Relaxed structures from a DFT study of Ag at the Σ9 (111)/(-1-15)[1-10] asymmetric tilt grain boundary in fcc Cu

They can include metastable forms and reference structures, such as a clean host or a free molecule. Learned potentials proposed many of the starting structures, and made any amorphous part.

A slab (1 Ag and 216 Cu atoms), relaxed in r2SCAN with the first 36 atoms held:
217
Lattice="7.5851 0 0 0 13.1378 0 0 0 36.36" pbc="T T F"
Cu 0.634 2.524 16.839
Cu 3.162 2.524 16.839
Cu 5.69 2.524 16.839
Cu 1.898 9.424 17.022
Cu 4.426 9.424 17.022
Cu 6.955 9.424 17.022
Cu 0.634 4.901 17.358
Cu 3.162 4.901 17.358
Cu 5.69 4.901 17.358
Cu 0.634 11.555 17.568
Cu 3.162 11.555 17.568
Cu 5.69 11.555 17.568
Cu 1.898 0.599 17.704
Cu 4.426 0.599 17.704
Cu 6.955 0.599 17.704
Cu 0.634 7.413 17.713
Cu 3.162 7.413 17.713
Cu 5.69 7.413 17.713
Cu 1.898 3.541 19.184
Cu 4.426 3.541 19.184
Cu 6.955 3.541 19.184
Cu 0.634 10.026 19.457
Cu 3.162 10.026 19.457
Cu 5.69 10.026 19.457
Cu 0.634 1.389 19.61
Cu 3.162 1.389 19.61
Cu 5.69 1.389 19.61
Cu 0.634 5.734 19.612
Cu 3.162 5.734 19.612
Cu 5.69 5.734 19.612
Cu 1.898 12.249 19.642
Cu 4.426 12.249 19.642
Cu 6.955 12.249 19.642
Cu 1.898 7.91 19.709
Cu 4.426 7.91 19.709
Cu 6.955 7.91 19.709
Ag 0.642 9.805 5.272
Cu 1.908 11.893 6.44
Cu 6.981 11.895 6.441
Cu 0.65 5.734 6.526
Cu 3.178 5.734 6.531
Cu 5.707 5.733 6.531
Cu 4.445 11.908 6.47
Cu 1.907 7.945 6.774
Cu 4.439 7.935 6.799
Cu 6.97 7.943 6.774
Cu 1.917 1.245 7.038
Cu 4.446 1.249 7.04
Cu 6.975 1.246 7.039
Cu 1.913 3.774 7.606
Cu 4.442 3.773 7.606
Cu 6.97 3.774 7.605
Cu 3.185 10.057 7.553
Cu 5.707 10.057 7.553
Cu 0.654 10.116 7.731
Cu 0.652 12.705 8.39
Cu 3.171 12.691 8.372
Cu 5.716 12.692 8.373
Cu 1.915 6.176 8.536
Cu 4.443 6.17 8.539
Cu 6.972 6.175 8.536
Cu 3.178 2.049 9.004
Cu 5.707 2.049 9.004
Cu 0.65 2.053 9.004
Cu 4.447 8.562 9.146
Cu 1.931 8.551 9.168
Cu 6.962 8.551 9.168
Cu 1.924 10.972 9.707
Cu 4.442 10.966 9.679
Cu 6.96 10.972 9.706
Cu 0.648 4.423 9.768
Cu 3.176 4.421 9.769
Cu 5.704 4.421 9.768
Cu 1.915 0.31 10.424
Cu 4.441 0.302 10.412
Cu 6.966 0.31 10.424
Cu 0.649 6.885 10.572
Cu 3.181 6.885 10.574
Cu 5.703 6.885 10.575
Cu 1.909 2.716 11.108
Cu 4.438 2.712 11.107
Cu 6.966 2.716 11.108
Cu 0.647 9.299 11.192
Cu 3.183 9.298 11.194
Cu 5.697 9.298 11.194
Cu 1.908 5.147 11.831
Cu 4.436 5.144 11.832
Cu 6.963 5.146 11.83
Cu 0.642 11.713 11.76
Cu 3.173 11.709 11.752
Cu 5.697 11.709 11.751
Cu 0.642 1.034 12.505
Cu 3.172 1.032 12.503
Cu 5.697 1.032 12.503
Cu 1.909 7.621 12.655
Cu 4.436 7.62 12.662
Cu 6.964 7.621 12.654
Cu 3.169 3.45 13.182
Cu 5.697 3.449 13.182
Cu 0.641 3.451 13.181
Cu 1.906 10.014 13.236
Cu 4.432 10.013 13.245
Cu 6.959 10.014 13.236
Cu 1.903 12.436 13.776
Cu 4.43 12.434 13.772
Cu 6.957 12.436 13.776
Cu 0.639 5.856 13.87
Cu 3.167 5.854 13.87
Cu 5.697 5.854 13.87
Cu 1.904 1.811 14.592
Cu 4.432 1.811 14.594
Cu 6.96 1.811 14.592
Cu 0.64 8.384 14.806
Cu 3.167 8.385 14.811
Cu 5.698 8.385 14.81
Cu 1.901 4.14 15.293
Cu 4.429 4.141 15.292
Cu 6.958 4.14 15.293
Cu 0.632 10.786 15.258
Cu 3.16 10.787 15.263
Cu 5.69 10.787 15.263
Cu 0.637 0.06 15.727
Cu 3.167 0.06 15.726
Cu 5.693 0.06 15.727
Cu 1.9 6.533 15.861
Cu 4.428 6.533 15.861
Cu 6.958 6.533 15.861
Cu 0.639 2.891 21.511
Cu 3.167 2.891 21.511
Cu 5.696 2.891 21.511
Cu 1.903 0.657 21.645
Cu 4.431 0.657 21.645
Cu 6.96 0.658 21.645
Cu 1.903 5.021 21.62
Cu 4.431 5.02 21.62
Cu 6.96 5.021 21.62
Cu 1.905 9.424 21.642
Cu 4.433 9.425 21.642
Cu 6.961 9.425 21.642
Cu 0.639 7.205 21.715
Cu 3.167 7.205 21.715
Cu 5.696 7.205 21.715
Cu 0.639 11.578 21.663
Cu 3.167 11.577 21.662
Cu 5.696 11.578 21.662
Cu 1.913 2.143 23.637
Cu 4.441 2.143 23.637
Cu 6.969 2.143 23.637
Cu 0.647 4.309 23.67
Cu 3.175 4.309 23.67
Cu 5.704 4.309 23.67
Cu 1.91 6.487 23.738
Cu 4.439 6.487 23.738
Cu 6.967 6.487 23.738
Cu 0.647 8.692 23.722
Cu 3.176 8.692 23.722
Cu 5.704 8.692 23.722
Cu 1.911 10.877 23.722
Cu 4.439 10.877 23.721
Cu 6.968 10.877 23.722
Cu 0.647 13.072 23.698
Cu 3.176 13.072 23.697
Cu 5.704 13.072 23.697
Cu 0.647 1.405 25.727
Cu 3.176 1.405 25.726
Cu 5.704 1.405 25.726
Cu 1.911 3.587 25.738
Cu 4.44 3.586 25.737
Cu 6.968 3.587 25.738
Cu 0.647 5.765 25.781
Cu 3.175 5.765 25.781
Cu 5.704 5.765 25.781
Cu 1.911 7.96 25.785
Cu 4.44 7.96 25.786
Cu 6.968 7.96 25.785
Cu 0.646 10.152 25.783
Cu 3.175 10.152 25.783
Cu 5.703 10.152 25.783
Cu 1.911 12.347 25.767
Cu 4.439 12.347 25.767
Cu 6.967 12.347 25.767
Cu 1.921 0.679 27.8
Cu 4.449 0.679 27.8
Cu 6.978 0.679 27.8
Cu 0.656 2.864 27.798
Cu 3.184 2.864 27.798
Cu 5.712 2.864 27.798
Cu 1.92 5.046 27.827
Cu 4.448 5.046 27.827
Cu 6.977 5.046 27.827
Cu 0.657 7.237 27.84
Cu 3.185 7.237 27.84
Cu 5.713 7.237 27.84
Cu 1.92 9.428 27.839
Cu 4.448 9.428 27.84
Cu 6.976 9.428 27.839
Cu 0.656 11.621 27.826
Cu 3.185 11.621 27.826
Cu 5.713 11.621 27.826
Cu 1.925 2.136 29.845
Cu 4.453 2.136 29.845
Cu 6.981 2.136 29.845
Cu 0.66 4.319 29.862
Cu 3.188 4.319 29.862
Cu 5.716 4.319 29.862
Cu 1.925 6.508 29.878
Cu 4.453 6.508 29.878
Cu 6.981 6.508 29.878
Cu 0.66 8.702 29.881
Cu 3.188 8.702 29.881
Cu 5.716 8.701 29.881
Cu 1.924 10.896 29.871
Cu 4.453 10.896 29.872
Cu 6.981 10.896 29.871
Cu 0.661 13.089 29.85
Cu 3.189 13.089 29.85
Cu 5.718 13.089 29.85

A slab (1 Ag and 215 Cu atoms), relaxed in r2SCAN with the first 36 atoms held:
216
Lattice="7.5851 0 0 0 13.1378 0 0 0 36.36" pbc="T T F"
Cu 0.634 2.524 16.839
Cu 3.162 2.524 16.839
Cu 5.69 2.524 16.839
Cu 1.898 9.424 17.022
Cu 4.426 9.424 17.022
Cu 6.955 9.424 17.022
Cu 0.634 4.901 17.358
Cu 3.162 4.901 17.358
Cu 5.69 4.901 17.358
Cu 0.634 11.555 17.568
Cu 3.162 11.555 17.568
Cu 5.69 11.555 17.568
Cu 1.898 0.599 17.704
Cu 4.426 0.599 17.704
Cu 6.955 0.599 17.704
Cu 0.634 7.413 17.713
Cu 3.162 7.413 17.713
Cu 5.69 7.413 17.713
Cu 1.898 3.541 19.184
Cu 4.426 3.541 19.184
Cu 6.955 3.541 19.184
Cu 0.634 10.026 19.457
Cu 3.162 10.026 19.457
Cu 5.69 10.026 19.457
Cu 0.634 1.389 19.61
Cu 3.162 1.389 19.61
Cu 5.69 1.389 19.61
Cu 0.634 5.734 19.612
Cu 3.162 5.734 19.612
Cu 5.69 5.734 19.612
Cu 1.898 12.249 19.642
Cu 4.426 12.249 19.642
Cu 6.955 12.249 19.642
Cu 1.898 7.91 19.709
Cu 4.426 7.91 19.709
Cu 6.955 7.91 19.709
Ag 0.654 5.69 6.233
Cu 3.229 5.739 6.527
Cu 5.662 5.739 6.526
Cu 1.917 11.907 6.494
Cu 4.446 11.914 6.494
Cu 6.974 11.907 6.494
Cu 1.937 7.988 6.796
Cu 4.443 7.956 6.809
Cu 6.95 7.987 6.796
Cu 1.919 1.248 7.049
Cu 6.976 1.247 7.049
Cu 4.448 1.258 7.051
Cu 1.931 3.745 7.625
Cu 6.955 3.745 7.625
Cu 4.443 3.771 7.621
Cu 0.654 10.07 7.583
Cu 3.185 10.074 7.585
Cu 5.708 10.074 7.585
Cu 0.652 12.7 8.4
Cu 3.181 12.702 8.4
Cu 5.709 12.702 8.4
Cu 1.91 6.165 8.508
Cu 6.981 6.165 8.507
Cu 4.446 6.175 8.553
Cu 0.652 2.045 9.02
Cu 3.181 2.045 9.022
Cu 5.707 2.045 9.023
Cu 1.917 8.556 9.15
Cu 6.976 8.556 9.15
Cu 4.447 8.565 9.158
Cu 1.914 10.965 9.697
Cu 4.442 10.969 9.698
Cu 6.971 10.965 9.697
Cu 0.65 4.423 9.766
Cu 3.174 4.425 9.772
Cu 5.71 4.425 9.773
Cu 1.913 0.306 10.434
Cu 4.442 0.308 10.435
Cu 6.97 0.306 10.434
Cu 0.65 6.88 10.555
Cu 3.173 6.886 10.564
Cu 5.713 6.887 10.564
Cu 1.91 2.718 11.117
Cu 4.439 2.72 11.118
Cu 6.968 2.718 11.117
Cu 0.647 9.293 11.182
Cu 3.175 9.298 11.184
Cu 5.705 9.298 11.184
Cu 1.907 5.15 11.832
Cu 6.966 5.15 11.833
Cu 4.437 5.153 11.83
Cu 0.643 11.705 11.758
Cu 3.171 11.707 11.759
Cu 5.7 11.707 11.759
Cu 0.642 1.033 12.512
Cu 3.171 1.034 12.512
Cu 5.699 1.034 12.512
Cu 1.907 7.619 12.65
Cu 4.437 7.62 12.648
Cu 6.967 7.619 12.65
Cu 0.641 3.454 13.186
Cu 3.17 3.455 13.186
Cu 5.698 3.455 13.186
Cu 1.904 10.009 13.233
Cu 4.433 10.011 13.233
Cu 6.961 10.01 13.233
Cu 1.902 12.433 13.777
Cu 4.43 12.434 13.777
Cu 6.959 12.434 13.777
Cu 0.64 5.857 13.873
Cu 3.168 5.858 13.871
Cu 5.696 5.858 13.871
Cu 1.904 1.813 14.596
Cu 4.432 1.813 14.596
Cu 6.96 1.813 14.596
Cu 0.64 8.383 14.805
Cu 3.169 8.383 14.803
Cu 5.697 8.383 14.803
Cu 1.901 4.143 15.294
Cu 4.43 4.143 15.294
Cu 6.958 4.143 15.294
Cu 0.633 10.785 15.258
Cu 3.161 10.785 15.258
Cu 5.69 10.784 15.258
Cu 0.638 0.059 15.727
Cu 3.166 0.059 15.727
Cu 5.694 0.059 15.727
Cu 1.901 6.535 15.862
Cu 4.429 6.535 15.862
Cu 6.957 6.535 15.862
Cu 0.64 2.892 21.511
Cu 3.168 2.892 21.511
Cu 5.697 2.892 21.511
Cu 1.904 0.659 21.645
Cu 4.432 0.659 21.645
Cu 6.96 0.659 21.645
Cu 1.903 5.022 21.62
Cu 4.432 5.022 21.62
Cu 6.96 5.022 21.62
Cu 1.905 9.426 21.642
Cu 4.433 9.426 21.642
Cu 6.961 9.426 21.642
Cu 0.639 7.206 21.716
Cu 3.168 7.206 21.716
Cu 5.696 7.206 21.716
Cu 0.64 11.579 21.663
Cu 3.168 11.579 21.663
Cu 5.697 11.579 21.662
Cu 1.913 2.145 23.637
Cu 4.442 2.145 23.637
Cu 6.97 2.145 23.637
Cu 0.647 4.311 23.67
Cu 3.176 4.311 23.67
Cu 5.704 4.311 23.67
Cu 1.911 6.49 23.738
Cu 4.439 6.49 23.738
Cu 6.967 6.49 23.738
Cu 0.648 8.695 23.722
Cu 3.177 8.695 23.722
Cu 5.705 8.695 23.722
Cu 1.912 10.88 23.722
Cu 4.44 10.88 23.722
Cu 6.968 10.88 23.722
Cu 0.648 13.074 23.698
Cu 3.176 13.074 23.698
Cu 5.705 13.074 23.698
Cu 0.647 1.408 25.726
Cu 3.176 1.408 25.727
Cu 5.704 1.408 25.726
Cu 1.911 3.59 25.738
Cu 4.44 3.59 25.738
Cu 6.968 3.59 25.738
Cu 0.647 5.768 25.781
Cu 3.176 5.768 25.781
Cu 5.704 5.768 25.781
Cu 1.912 7.963 25.786
Cu 4.44 7.963 25.786
Cu 6.968 7.963 25.786
Cu 0.647 10.155 25.783
Cu 3.175 10.155 25.783
Cu 5.704 10.155 25.783
Cu 1.911 12.35 25.767
Cu 6.968 12.35 25.767
Cu 4.439 12.35 25.767
Cu 1.921 0.683 27.8
Cu 4.45 0.683 27.8
Cu 6.978 0.683 27.8
Cu 0.656 2.867 27.798
Cu 3.184 2.868 27.798
Cu 5.713 2.868 27.798
Cu 1.92 5.05 27.828
Cu 4.449 5.05 27.828
Cu 6.977 5.05 27.828
Cu 0.657 7.24 27.84
Cu 3.185 7.24 27.84
Cu 5.714 7.24 27.84
Cu 1.92 9.432 27.84
Cu 4.449 9.432 27.84
Cu 6.977 9.432 27.84
Cu 0.656 11.625 27.826
Cu 3.185 11.625 27.826
Cu 5.713 11.625 27.826
Cu 1.925 2.14 29.845
Cu 4.453 2.14 29.845
Cu 6.982 2.14 29.845
Cu 0.66 4.323 29.863
Cu 3.188 4.323 29.863
Cu 5.717 4.323 29.863
Cu 1.925 6.512 29.879
Cu 4.453 6.512 29.879
Cu 6.982 6.512 29.879
Cu 0.66 8.705 29.882
Cu 3.189 8.705 29.882
Cu 5.717 8.705 29.882
Cu 1.925 10.9 29.872
Cu 4.453 10.9 29.872
Cu 6.982 10.9 29.872
Cu 0.661 13.093 29.851
Cu 3.19 13.093 29.851
Cu 5.718 13.093 29.851
